Relaxed structures from a DFT study of these cases:
- tetrakis(dimethylamido)hafnium adsorbed on a full inhibitor layer of hexanethiol (bound by HexSH → C6H13S* + ½ H2; 5.7 per nm²) on bare Ru(0001)
- the reaction Hf(NMe2)4 → C8H23HfN4* + H* (by C-H scission; Hf(NMe2)4 = tetrakis(dimethylamido)hafnium) at a full inhibitor layer of hexanethiol (bound by HexSH → C6H13S* + ½ H2; 5.7 per nm²) on bare Ru(0001)
- the reaction [C6H13S]* + Hf(NMe2)4 → NMe2* + [C6H13S]Hf(NMe2)3 (Hf(NMe2)4 = tetrakis(dimethylamido)hafnium) at a full inhibitor layer of hexanethiol (bound by HexSH → C6H13S* + ½ H2; 5.7 per nm²) on bare Ru(0001)
- the reaction Hf(NMe2)4 → Hf(NMe2)3* + NMe2* (Hf(NMe2)4 = tetrakis(dimethylamido)hafnium) at a full inhibitor layer of hexanethiol (bound by HexSH → C6H13S* + ½ H2; 5.7 per nm²) on bare Ru(0001)
- tetrakis(dimethylamido)hafnium adsorbed on a full inhibitor layer of hexanethiol (bound by HexSH → C6H13S* + ½ H2; 5.7 per nm²), less one molecule per cell, on bare Ru(0001)
- the reaction Hf(NMe2)4 → C8H23HfN4* + H* (by C-H scission; Hf(NMe2)4 = tetrakis(dimethylamido)hafnium) at a full inhibitor layer of hexanethiol (bound by HexSH → C6H13S* + ½ H2; 5.7 per nm²), less one molecule per cell, on bare Ru(0001)
- the reaction [C6H13S]* + Hf(NMe2)4 → NMe2* + [C6H13S]Hf(NMe2)3 (Hf(NMe2)4 = tetrakis(dimethylamido)hafnium) at a full inhibitor layer of hexanethiol (bound by HexSH → C6H13S* + ½ H2; 5.7 per nm²), less one molecule per cell, on bare Ru(0001)
- the reaction Hf(NMe2)4 → Hf(NMe2)3* + NMe2* (Hf(NMe2)4 = tetrakis(dimethylamido)hafnium) at a full inhibitor layer of hexanethiol (bound by HexSH → C6H13S* + ½ H2; 5.7 per nm²), less one molecule per cell, on bare Ru(0001)

They can include metastable forms and reference structures, such as a clean host or a free molecule. Learned potentials proposed many of the starting structures, and made any amorphous part.

A slab (C56H128HfN4Ru100S8), relaxed in r2SCAN+rVV10 with the first 50 atoms held:
297
Lattice="13.485 0 0 -6.7425 11.6784 0 0 0 35" pbc="T T F"
Ru 0 1.557 6
Ru 2.697 1.557 6
Ru 5.394 1.557 6
Ru 8.091 1.557 6
Ru 10.788 1.557 6
Ru -1.349 3.893 6
Ru 1.348 3.893 6
Ru 4.045 3.893 6
Ru 6.742 3.893 6
Ru 9.439 3.893 6
Ru -2.697 6.229 6
Ru 0 6.229 6
Ru 2.697 6.229 6
Ru 5.394 6.229 6
Ru 8.091 6.229 6
Ru -4.046 8.564 6
Ru -1.349 8.564 6
Ru 1.348 8.564 6
Ru 4.045 8.564 6
Ru 6.742 8.564 6
Ru -5.394 10.9 6
Ru -2.697 10.9 6
Ru 0 10.9 6
Ru 2.697 10.9 6
Ru 5.394 10.9 6
Ru 1.348 0.779 8.126
Ru 4.045 0.779 8.126
Ru 6.742 0.779 8.126
Ru 9.439 0.779 8.126
Ru 12.136 0.779 8.126
Ru 0 3.114 8.126
Ru 2.697 3.114 8.126
Ru 5.394 3.114 8.126
Ru 8.091 3.114 8.126
Ru 10.788 3.114 8.126
Ru -1.349 5.45 8.126
Ru 1.348 5.45 8.126
Ru 4.045 5.45 8.126
Ru 6.742 5.45 8.126
Ru 9.439 5.45 8.126
Ru -2.697 7.786 8.126
Ru 0 7.786 8.126
Ru 2.697 7.786 8.126
Ru 5.394 7.786 8.126
Ru 8.091 7.786 8.126
Ru -4.046 10.121 8.126
Ru -1.349 10.121 8.126
Ru 1.348 10.121 8.126
Ru 4.045 10.121 8.126
Ru 6.742 10.121 8.126
Ru 0.003 1.565 10.244
Ru 8.09 1.553 10.226
Ru 4.041 3.888 10.238
Ru -2.708 6.229 10.221
Ru 0.004 6.219 10.241
Ru 2.697 6.227 10.246
Ru 5.394 6.236 10.238
Ru 1.348 8.56 10.233
Ru 4.039 8.56 10.244
Ru -5.393 10.907 10.233
Ru -2.698 10.898 10.243
Ru 0.009 10.903 10.248
Ru 2.692 10.905 10.239
Ru 5.405 10.896 10.248
Ru 2.691 1.557 10.253
Ru 5.396 1.561 10.258
Ru 10.785 1.554 10.254
Ru -1.356 3.89 10.264
Ru 1.345 3.885 10.252
Ru 6.738 3.893 10.26
Ru 9.433 3.911 10.257
Ru 8.126 6.206 10.289
Ru -4.043 8.557 10.25
Ru -1.35 8.557 10.264
Ru 6.737 8.566 10.251
Ru 9.458 0.741 12.305
Ru 1.34 0.819 12.333
Ru 4.09 0.76 12.305
Ru 6.744 0.783 12.326
Ru 12.118 0.821 12.323
Ru 0.007 3.122 12.297
Ru 2.667 3.115 12.349
Ru 5.405 3.116 12.329
Ru 8.07 3.077 12.301
Ru 10.826 3.096 12.311
Ru -1.284 5.426 12.319
Ru 1.318 5.411 12.281
Ru 4.029 5.439 12.298
Ru 6.718 5.459 12.313
Ru -2.695 7.835 12.321
Ru 0.013 7.769 12.313
Ru 2.737 7.758 12.324
Ru 5.415 7.762 12.301
Ru 8.055 7.793 12.321
Ru -4.045 10.115 12.312
Ru -1.375 10.112 12.312
Ru 1.356 10.1 12.302
Ru 4.05 10.113 12.307
Ru 6.746 10.118 12.311
Ru 9.431 5.394 12.577
S -2.496 6.352 14.004
S 1.351 8.573 14.021
S -5.381 10.92 14.009
S 10.81 0.021 14.085
S 5.426 0.097 14.118
S 3.94 3.984 14.089
S 6.724 7.094 14.144
S 9.081 3.746 14.21
H -0.323 4.958 15.317
H -1.716 3.916 15.352
H 7.05 4.163 15.446
H 4.825 7.904 15.405
H 6.199 9.008 15.487
H 5.549 1.943 15.614
H 2.374 5.018 15.567
H 3.954 5.82 15.629
C 5.902 7.96 15.583
H 9.142 0.501 15.726
C 10.231 0.604 15.737
C 5.14 0.938 15.745
C 8.105 4.309 15.692
C 3.451 4.851 15.663
H 10.466 1.671 15.75
H 8.284 5.384 15.768
C -2.147 5.966 15.782
C 1.101 9.116 15.758
H 0.06 9.449 15.78
H -3.283 9.833 15.79
C -5.138 10.902 15.84
H 4.056 1.022 15.851
C -1.244 4.754 15.876
H -4.69 8.806 15.865
H 1.745 9.992 15.876
H 2.045 0.191 16.088
H -1.678 6.87 16.179
H -3.108 5.82 16.28
C -4.267 9.735 16.265
H -6.138 10.856 16.283
H 0.857 3.264 16.723
H 0.788 7.179 16.655
H 6.846 0.107 16.757
H -0.581 2.277 16.795
H 2.441 7.768 16.767
C 1.391 8.079 16.825
H 3.876 10.474 16.839
H 5.213 11.614 16.831
C 5.765 0.205 16.914
H 8.199 2.532 16.907
H 3.35 3.076 16.862
C 8.532 3.576 16.949
H 4.898 3.899 16.924
C 3.814 4.067 16.904
H 6.023 6.283 16.914
C 6.308 7.342 16.903
C 4.121 11.542 16.898
H 9.628 3.544 16.999
H 7.4 7.363 17.001
H -1.377 10.863 16.964
C -0.05 3.086 17.315
C -0.909 4.344 17.302
H -2.315 8.474 17.739
H -0.379 5.157 17.818
H -3.78 7.518 17.782
C -4.124 9.636 17.783
H -1.829 4.17 17.878
H 2.095 1.591 18.022
H 4.588 8.031 18.009
C 5.683 8.047 18.102
H 5.966 9.108 18.097
C 10.384 0.441 18.228
H 9.286 0.452 18.237
C 5.495 0.915 18.238
H 5.93 1.923 18.209
C 8.001 4.247 18.211
H 6.903 4.268 18.187
C 3.385 4.786 18.179
H 2.297 4.933 18.164
H 8.317 5.299 18.218
H 3.822 5.793 18.192
C -3.31 8.418 18.201
C 1.086 8.681 18.195
H 0.023 8.949 18.236
H -5.119 9.582 18.246
H -3.657 10.55 18.176
H 10.693 1.493 18.297
H 1.632 9.63 18.293
H 0.74 0.528 18.385
H 4.413 1.058 18.357
C 1.262 1.433 18.711
C 0.335 2.638 18.715
H 0.816 3.472 19.241
H 7.122 0.037 19.343
H -0.573 2.407 19.286
H 0.889 6.842 19.313
C 6.035 0.161 19.444
H 3.39 3.023 19.419
C 3.79 4.044 19.446
H 5.849 6.343 19.41
C 6.095 7.413 19.425
H 2.49 7.547 19.371
C 1.423 7.799 19.388
H 3.819 10.31 19.376
C 4.138 11.359 19.449
H 8.154 2.526 19.503
C 8.467 3.579 19.497
H 9.566 3.564 19.521
H 4.882 3.934 19.467
H 7.189 7.464 19.522
H -1.122 10.822 19.452
H 5.236 11.34 19.455
H -1.418 6.94 19.603
H 1.683 1.237 19.698
H -2.951 6.077 19.691
C -3.155 8.237 19.705
C -2.411 6.955 20.059
H -2.631 9.103 20.127
H -4.146 8.229 20.174
H 4.357 8.001 20.541
C 5.448 8.068 20.636
H 5.677 9.137 20.632
H 9.277 0.359 20.698
H 6.108 1.869 20.747
H 6.848 4.267 20.727
C 7.944 4.273 20.747
C 3.329 4.733 20.722
H 2.235 4.817 20.712
H 8.236 5.33 20.721
H 3.705 5.761 20.729
C 1.074 8.483 20.704
H 0.008 8.741 20.694
H -4.505 10.894 20.709
C 10.369 0.273 20.758
C 5.725 0.842 20.771
H 1.609 9.44 20.757
H 4.637 0.931 20.887
H 10.742 1.3 20.859
H -6.158 11.465 21.004
H -2.286 6.843 21.139
H 7.72 9.746 21.171
C -5.393 10.767 21.349
H -0.642 2.792 21.502
H 0.844 6.699 21.914
C 1.385 7.649 21.937
H 3.64 10.111 21.91
H 0.651 11.662 21.863
C 6.312 0.102 21.966
H 1.044 2.521 21.953
H 3.398 2.989 22.021
C 8.443 3.634 22.034
C 3.778 4.014 21.986
H 4.87 3.956 22.04
H 5.65 6.387 21.997
H 2.452 7.416 22.001
C 5.886 7.454 21.958
C 4.009 11.138 21.988
H 8.167 2.576 22.083
H 9.533 3.691 22.096
H 6.967 7.554 22.096
H -0.857 10.778 22.056
H 5.095 11.093 22.109
C 0.064 2.825 22.344
H 0.152 3.878 22.658
N -5.097 10.984 22.741
H 5.397 7.936 22.807
H -3.183 10.059 22.755
H 6.123 0.633 22.9
H 8.033 4.127 22.918
H 3.427 4.526 22.885
H 1.104 8.172 22.853
H 3.596 11.573 22.9
H 11.052 2.229 23.137
H -4.541 8.973 23.116
C -4.164 9.999 23.252
N -0.358 1.961 23.428
C 11.818 2.314 23.923
Hf 1.036 0.664 24.135
H 4.166 0.538 24.227
H 4.559 2.263 24.276
H -1.699 3.354 24.288
H -3.992 10.139 24.328
H 6.079 9.935 24.371
H 11.532 1.656 24.745
C 4 1.462 24.786
N 2.589 1.765 24.865
H 2.866 3.85 25.119
C 6.102 10.174 25.439
C 2.346 2.999 25.584
H 1.277 3.235 25.6
N 6.896 11.363 25.681
H 4.45 1.337 25.783
H 5.061 10.305 25.772
H 6.507 9.298 25.968
H 2.691 2.94 26.627
C 0.223 0.011 27.087
H 0.839 0.898 27.246
H 12.711 0.211 27.508
H -6.08 10.868 27.674

A slab (C56H128HfN4Ru100S8), relaxed in r2SCAN+rVV10 with the first 50 atoms held:
297
Lattice="13.485 0 0 -6.7425 11.6784 0 0 0 35" pbc="T T F"
Ru 0 1.557 6
Ru 2.697 1.557 6
Ru 5.394 1.557 6
Ru 8.091 1.557 6
Ru 10.788 1.557 6
Ru -1.349 3.893 6
Ru 1.348 3.893 6
Ru 4.045 3.893 6
Ru 6.742 3.893 6
Ru 9.439 3.893 6
Ru -2.697 6.229 6
Ru 0 6.229 6
Ru 2.697 6.229 6
Ru 5.394 6.229 6
Ru 8.091 6.229 6
Ru -4.046 8.564 6
Ru -1.349 8.564 6
Ru 1.348 8.564 6
Ru 4.045 8.564 6
Ru 6.742 8.564 6
Ru -5.394 10.9 6
Ru -2.697 10.9 6
Ru 0 10.9 6
Ru 2.697 10.9 6
Ru 5.394 10.9 6
Ru 1.348 0.779 8.126
Ru 4.045 0.779 8.126
Ru 6.742 0.779 8.126
Ru 9.439 0.779 8.126
Ru 12.136 0.779 8.126
Ru 0 3.114 8.126
Ru 2.697 3.114 8.126
Ru 5.394 3.114 8.126
Ru 8.091 3.114 8.126
Ru 10.788 3.114 8.126
Ru -1.349 5.45 8.126
Ru 1.348 5.45 8.126
Ru 4.045 5.45 8.126
Ru 6.742 5.45 8.126
Ru 9.439 5.45 8.126
Ru -2.697 7.786 8.126
Ru 0 7.786 8.126
Ru 2.697 7.786 8.126
Ru 5.394 7.786 8.126
Ru 8.091 7.786 8.126
Ru -4.046 10.121 8.126
Ru -1.349 10.121 8.126
Ru 1.348 10.121 8.126
Ru 4.045 10.121 8.126
Ru 6.742 10.121 8.126
Ru 0.003 1.566 10.242
Ru 8.09 1.553 10.222
Ru 4.041 3.891 10.234
Ru -2.708 6.229 10.223
Ru 0.005 6.22 10.242
Ru 2.697 6.227 10.245
Ru 5.393 6.236 10.242
Ru -4.042 8.558 10.25
Ru 1.348 8.56 10.232
Ru 4.041 8.561 10.246
Ru -5.393 10.907 10.235
Ru -2.699 10.894 10.244
Ru 0.006 10.905 10.246
Ru 2.693 10.905 10.242
Ru 5.405 10.897 10.249
Ru 2.688 1.558 10.257
Ru 5.396 1.562 10.255
Ru 10.785 1.554 10.254
Ru -1.357 3.89 10.264
Ru 1.343 3.888 10.253
Ru 6.741 3.892 10.259
Ru 9.433 3.91 10.257
Ru 8.126 6.206 10.29
Ru -1.351 8.556 10.26
Ru 6.738 8.566 10.252
Ru 9.454 0.742 12.31
Ru 1.334 0.818 12.332
Ru 4.067 0.785 12.304
Ru 6.725 0.769 12.313
Ru 12.116 0.816 12.324
Ru 0.008 3.122 12.297
Ru 2.66 3.114 12.345
Ru 5.41 3.114 12.329
Ru 8.067 3.069 12.302
Ru 10.823 3.095 12.314
Ru -1.282 5.426 12.317
Ru 1.316 5.414 12.283
Ru 4.027 5.446 12.304
Ru 6.719 5.459 12.316
Ru -2.695 7.838 12.32
Ru 0.012 7.773 12.316
Ru 2.737 7.758 12.325
Ru 5.417 7.762 12.303
Ru 8.059 7.794 12.32
Ru -4.045 10.113 12.309
Ru -1.347 10.119 12.317
Ru 1.354 10.107 12.305
Ru 4.056 10.111 12.308
Ru 6.748 10.12 12.313
Ru 9.434 5.397 12.576
S 3.987 3.95 14.048
S -2.488 6.354 14.004
S 1.374 8.58 14.018
S -5.369 10.915 14.01
S 5.377 0.027 14.099
S 10.811 0.032 14.086
S 6.733 7.067 14.141
S 9.111 3.73 14.192
H -1.675 3.913 15.337
H -0.286 4.96 15.318
H 4.787 7.756 15.399
H 7.118 4.142 15.477
H 6.105 8.928 15.519
H 7.181 0.271 15.628
H 6.127 1.696 15.628
C 5.858 7.864 15.589
C 6.142 0.604 15.68
C 8.176 4.298 15.7
C 3.639 4.619 15.738
H 2.56 4.804 15.75
H 9.274 0.567 15.83
C 10.363 0.64 15.769
H 10.627 1.7 15.759
H 8.347 5.375 15.764
H 4.156 5.579 15.784
C -2.119 5.959 15.777
H -4.808 8.757 15.833
C 1.256 9.057 15.791
H -3.331 9.683 15.806
C -5.099 10.884 15.833
C -1.211 4.751 15.869
H 0.254 9.488 15.888
H 1.997 9.852 15.921
H 2.18 0.13 16.063
H -1.654 6.866 16.174
H -3.075 5.808 16.283
C -4.33 9.648 16.257
H -6.092 10.932 16.29
H 0.769 7.113 16.574
H 2.48 7.507 16.639
H 3.615 2.703 16.703
H -0.542 2.273 16.806
H 0.893 3.264 16.758
H 5.163 3.531 16.784
C 4.078 3.687 16.846
C 1.476 7.927 16.775
H -1.424 10.652 16.808
H 5.378 11.632 16.802
C 5.439 0.06 16.906
H 8.319 2.527 16.917
H 6.076 6.164 16.882
C 6.286 7.24 16.901
H 4.031 10.505 16.855
C 4.288 11.571 16.905
H 4.426 0.474 16.97
C 8.637 3.575 16.951
H 9.733 3.559 16.98
H 7.373 7.333 17.015
C -0.026 3.087 17.333
C -0.89 4.34 17.298
H -3.812 7.415 17.726
H -0.372 5.157 17.819
H -2.385 8.424 17.783
C -4.232 9.52 17.777
H -1.816 4.165 17.863
H 4.51 7.775 18.005
H 2.109 1.599 18.086
C 5.6 7.872 18.108
H 5.805 8.95 18.125
H 0.492 11.648 18.079
C 6.215 0.365 18.181
C 10.597 0.475 18.249
C 3.713 4.249 18.216
C 8.117 4.239 18.221
H 7.02 4.256 18.205
H 8.428 5.292 18.232
C -3.398 8.316 18.196
C 1.302 8.439 18.203
H -5.241 9.435 18.206
H -3.799 10.434 18.202
H 9.5 0.515 18.283
H 6.318 1.452 18.3
H 10.931 1.519 18.314
H 2.623 4.349 18.282
H 4.112 5.268 18.304
H 0.293 8.863 18.307
H 0.747 0.538 18.416
H 1.996 9.275 18.372
C 0.334 2.646 18.742
C 1.262 1.44 18.757
H 0.831 6.545 19.117
H 3.893 2.368 19.249
H 2.523 6.977 19.217
H -0.583 2.419 19.301
H 0.805 3.484 19.271
C 1.51 7.391 19.286
H -1.28 10.366 19.29
C 4.219 3.406 19.379
H 5.317 3.38 19.364
H 5.861 6.167 19.402
C 6.05 7.248 19.423
H 3.977 10.346 19.405
H 5.445 11.303 19.44
C -1.166 11.449 19.428
H 4.559 0.166 19.549
H 8.28 2.51 19.5
H 9.695 3.541 19.509
C 8.596 3.561 19.498
H 7.139 7.354 19.513
C 4.349 11.377 19.462
H -2.892 5.96 19.605
H -1.447 6.965 19.647
C -3.3 8.09 19.698
H 1.66 1.242 19.753
C -2.462 6.866 20.043
H -4.307 7.981 20.119
H -2.874 8.979 20.176
H 4.297 7.743 20.567
C 5.385 7.861 20.647
H 5.569 8.94 20.647
H 0.647 11.312 20.565
C 6.376 0.034 20.695
H 9.561 0.481 20.747
C 3.745 3.918 20.731
H 2.649 3.961 20.733
H 8.391 5.301 20.743
C 1.276 7.952 20.683
H 0.275 8.399 20.721
C 10.646 0.323 20.78
H 6.488 1.117 20.829
H 6.995 4.249 20.754
C 8.091 4.246 20.761
H 11.089 1.323 20.874
H 4.083 4.953 20.861
H 1.979 8.775 20.862
H -4.395 10.759 20.864
H -2.387 6.713 21.122
H 7.646 9.797 21.199
H -5.937 11.563 21.212
C -5.303 10.717 21.486
H -0.123 2.577 21.605
H 0.705 6.084 21.617
H 3.901 2.025 21.781
H 2.415 6.475 21.794
C 1.41 6.905 21.779
H -1.072 10.013 21.838
C 4.227 3.064 21.895
H 3.807 10.168 21.935
C -1.004 11.101 21.934
H 5.319 3.056 21.957
C 8.601 3.588 22.035
H 5.658 6.19 22.012
C 5.875 7.261 21.957
C 4.259 11.162 22
H 8.309 2.535 22.078
H 9.692 3.627 22.08
H 6.958 7.376 22.053
H 5.341 11.029 22.086
H -2.019 11.482 22.084
H 1.502 2.269 22.229
C 0.503 2.632 22.508
H 0.612 3.696 22.774
H 1.212 7.326 22.767
H 5.41 7.742 22.82
H -3.314 9.459 22.831
H -0.43 11.32 22.836
H 3.84 3.424 22.851
H 8.212 4.08 22.929
N -5.006 10.742 22.898
H 3.91 11.628 22.923
H -4.861 8.638 23.106
H 11.412 2.257 23.169
C -4.292 9.555 23.325
N -0.046 1.849 23.597
C 12.132 2.306 23.999
Hf 1.235 0.449 24.315
H -1.331 3.353 24.342
H -4.115 9.574 24.407
H 4.909 1.523 24.476
H 5.903 10.128 24.457
H -2.47 11.559 24.626
H 11.748 1.691 24.815
C 4.233 0.882 25.063
N 2.879 1.391 25.065
H 3.464 3.428 25.149
C 6.052 10.194 25.541
H 1.787 3.1 25.618
C 2.807 2.709 25.663
H 6.327 9.189 25.897
N -6.417 11.179 25.863
H 5.081 10.448 25.992
H 4.645 0.821 26.082
H 3.115 2.693 26.719
C -6.183 11.27 27.286
H 1.338 0.327 27.497
H -5.861 10.305 27.708
H 6.393 11.57 27.828

A slab (C48H104Ru100S8), relaxed in r2SCAN+rVV10 with the first 50 atoms held:
260
Lattice="13.485 0 0 -6.7425 11.6784 0 0 0 30" pbc="T T F"
Ru 0 1.557 6
Ru 2.697 1.557 6
Ru 5.394 1.557 6
Ru 8.091 1.557 6
Ru 10.788 1.557 6
Ru -1.349 3.893 6
Ru 1.348 3.893 6
Ru 4.045 3.893 6
Ru 6.742 3.893 6
Ru 9.439 3.893 6
Ru -2.697 6.229 6
Ru 0 6.229 6
Ru 2.697 6.229 6
Ru 5.394 6.229 6
Ru 8.091 6.229 6
Ru -4.046 8.564 6
Ru -1.349 8.564 6
Ru 1.348 8.564 6
Ru 4.045 8.564 6
Ru 6.742 8.564 6
Ru -5.394 10.9 6
Ru -2.697 10.9 6
Ru 0 10.9 6
Ru 2.697 10.9 6
Ru 5.394 10.9 6
Ru 1.348 0.779 8.126
Ru 4.045 0.779 8.126
Ru 6.742 0.779 8.126
Ru 9.439 0.779 8.126
Ru 12.136 0.779 8.126
Ru 0 3.114 8.126
Ru 2.697 3.114 8.126
Ru 5.394 3.114 8.126
Ru 8.091 3.114 8.126
Ru 10.788 3.114 8.126
Ru -1.349 5.45 8.126
Ru 1.348 5.45 8.126
Ru 4.045 5.45 8.126
Ru 6.742 5.45 8.126
Ru 9.439 5.45 8.126
Ru -2.697 7.786 8.126
Ru 0 7.786 8.126
Ru 2.697 7.786 8.126
Ru 5.394 7.786 8.126
Ru 8.091 7.786 8.126
Ru -4.046 10.121 8.126
Ru -1.349 10.121 8.126
Ru 1.348 10.121 8.126
Ru 4.045 10.121 8.126
Ru 6.742 10.121 8.126
Ru 0.003 1.567 10.241
Ru 8.09 1.553 10.222
Ru 4.04 3.892 10.236
Ru -2.707 6.23 10.224
Ru 0.005 6.219 10.243
Ru 2.697 6.227 10.249
Ru 5.393 6.236 10.24
Ru 1.347 8.56 10.231
Ru 4.039 8.56 10.244
Ru -5.392 10.907 10.234
Ru -2.699 10.894 10.245
Ru 0.007 10.905 10.246
Ru 2.693 10.907 10.239
Ru 5.404 10.896 10.247
Ru 2.69 1.557 10.254
Ru 5.395 1.562 10.255
Ru 10.784 1.555 10.253
Ru -1.356 3.89 10.265
Ru 1.344 3.888 10.253
Ru 6.74 3.893 10.26
Ru 9.433 3.911 10.257
Ru 8.127 6.206 10.29
Ru -4.042 8.557 10.251
Ru -1.352 8.557 10.265
Ru 6.738 8.565 10.251
Ru 9.455 0.742 12.307
Ru 1.335 0.821 12.329
Ru 4.074 0.784 12.308
Ru 6.729 0.768 12.313
Ru 12.116 0.819 12.321
Ru 0.007 3.121 12.298
Ru 2.666 3.116 12.349
Ru 5.406 3.116 12.323
Ru 8.067 3.071 12.303
Ru 10.824 3.096 12.314
Ru -1.283 5.426 12.32
Ru 1.318 5.414 12.284
Ru 4.029 5.435 12.303
Ru 6.717 5.457 12.315
Ru -2.695 7.834 12.326
Ru 0.014 7.774 12.317
Ru 2.736 7.762 12.325
Ru 5.415 7.762 12.3
Ru 8.057 7.793 12.321
Ru -4.043 10.113 12.311
Ru -1.35 10.118 12.317
Ru 1.354 10.099 12.302
Ru 4.052 10.111 12.305
Ru 6.747 10.12 12.311
Ru 9.436 5.397 12.583
S -2.48 6.347 14.016
S 1.345 8.588 14.039
S -5.375 10.924 14.003
S 10.813 0.026 14.082
S 5.389 0.085 14.114
S 3.933 3.976 14.094
S 6.723 7.08 14.137
S 9.1 3.735 14.2
H -0.301 4.919 15.345
H -1.713 3.904 15.421
H 4.804 7.863 15.392
H 5.927 1.928 15.529
H 7.1 4.162 15.481
H 6.176 8.972 15.497
H 2.308 4.946 15.553
H 3.863 5.793 15.648
C 5.88 7.922 15.577
H 7.07 0.584 15.731
C 10.313 0.637 15.747
C 6.01 0.848 15.684
C 8.161 4.312 15.702
C 3.389 4.809 15.662
C 1.076 9.24 15.741
H 0.037 9.586 15.733
H 9.221 0.59 15.767
H 10.6 1.691 15.755
H 8.339 5.388 15.763
C -2.108 5.971 15.799
H -3.333 9.763 15.804
H 1.734 10.11 15.816
C -5.13 10.92 15.827
C -1.221 4.747 15.918
H -4.789 8.802 15.854
H 2.116 0.185 16.057
H -1.625 6.878 16.174
H -3.066 5.85 16.311
C -4.328 9.71 16.263
H -6.13 10.939 16.272
H 0.735 7.353 16.729
H 0.842 3.188 16.849
H 2.392 7.93 16.821
H 3.901 10.485 16.832
H 5.275 11.581 16.831
C 5.261 0.371 16.91
H 4.214 0.688 16.85
H -0.649 2.283 16.897
H 8.32 2.535 16.907
H 3.309 3.029 16.866
H 4.846 3.88 16.928
C 3.759 4.029 16.905
H 5.986 6.235 16.898
C 6.288 7.29 16.889
C 1.345 8.255 16.861
H -1.49 10.952 16.931
C 4.181 11.544 16.899
C 8.616 3.589 16.954
H 9.712 3.596 17.002
H 7.382 7.292 16.971
C -0.089 3.07 17.419
C -0.885 4.37 17.357
H -0.317 5.179 17.838
H -3.819 7.496 17.783
H -2.379 8.489 17.769
C -4.215 9.606 17.781
H -1.807 4.26 17.945
H 4.601 7.996 18.04
H 3.718 5.783 18.149
C 5.699 8.002 18.1
H 5.991 9.06 18.082
H 9.361 0.487 18.237
C 10.459 0.451 18.229
H 6.954 0.602 18.217
C 5.894 0.892 18.196
H 5.879 1.99 18.197
H 6.961 4.219 18.187
C 8.059 4.229 18.221
C 3.315 4.761 18.168
H 2.223 4.87 18.16
H 8.345 5.289 18.245
C -3.381 8.407 18.211
C 1.046 8.907 18.21
H -5.218 9.528 18.222
H -3.776 10.526 18.187
H 1.981 1.44 18.322
H 10.787 1.497 18.297
H -0.021 9.169 18.254
H 1.59 9.859 18.274
H 0.492 0.507 18.384
C 0.23 2.613 18.836
C 1.038 1.323 18.865
C 5.21 0.367 19.449
H 4.151 0.657 19.441
H -0.705 2.477 19.393
H 0.781 3.405 19.36
H 5.811 6.323 19.445
H 0.876 7.092 19.366
H 7.244 7.327 19.429
C 6.147 7.368 19.41
H 2.473 7.809 19.39
C 1.403 8.054 19.418
H 3.867 10.318 19.381
H -1.519 10.947 19.43
H 8.244 2.492 19.482
H 3.361 3.051 19.481
C 8.535 3.551 19.498
H 9.633 3.561 19.527
H 4.849 3.977 19.454
C 3.755 4.075 19.454
H 5.29 11.338 19.473
C 4.193 11.364 19.454
H -1.474 6.989 19.646
H -2.981 6.079 19.692
C -3.25 8.232 19.718
H 1.278 1.008 19.884
C -2.477 6.97 20.081
H -2.756 9.111 20.148
H -4.249 8.198 20.169
C 5.651 8.106 20.644
H 4.556 8.167 20.611
H 6.006 9.142 20.608
H 9.323 0.348 20.701
H 6.912 0.563 20.739
C 5.854 0.854 20.739
H 6.894 4.191 20.723
C 3.319 4.822 20.707
H 2.227 4.915 20.71
H 3.704 5.847 20.663
C 1.073 8.751 20.732
C 10.417 0.29 20.753
H 10.764 1.327 20.832
H 5.837 1.95 20.759
C 7.991 4.208 20.759
H 8.272 5.268 20.763
H 0.002 8.987 20.751
H 1.596 9.716 20.763
H -2.372 6.85 21.162
C 6.092 7.453 21.946
H 3.734 10.155 21.941
C 5.172 0.304 21.983
H 4.115 0.58 22.004
C 8.475 3.539 22.036
C 3.784 4.15 21.992
H 4.874 4.069 22.02
H 5.733 6.422 22.009
H 0.909 6.974 21.963
H 7.182 7.423 22.018
H 2.512 7.711 21.982
C 1.44 7.93 21.96
H -1.517 10.89 22.007
C 4.087 11.188 21.993
H 8.189 2.484 22.058
H 3.381 3.137 22.072
H 9.565 3.585 22.111
H 5.176 11.156 22.094
H 5.714 7.993 22.816
H 5.634 0.681 22.898
H 8.059 4.017 22.925
H 3.468 4.706 22.876
H 1.188 8.454 22.885
H 3.68 11.635 22.902
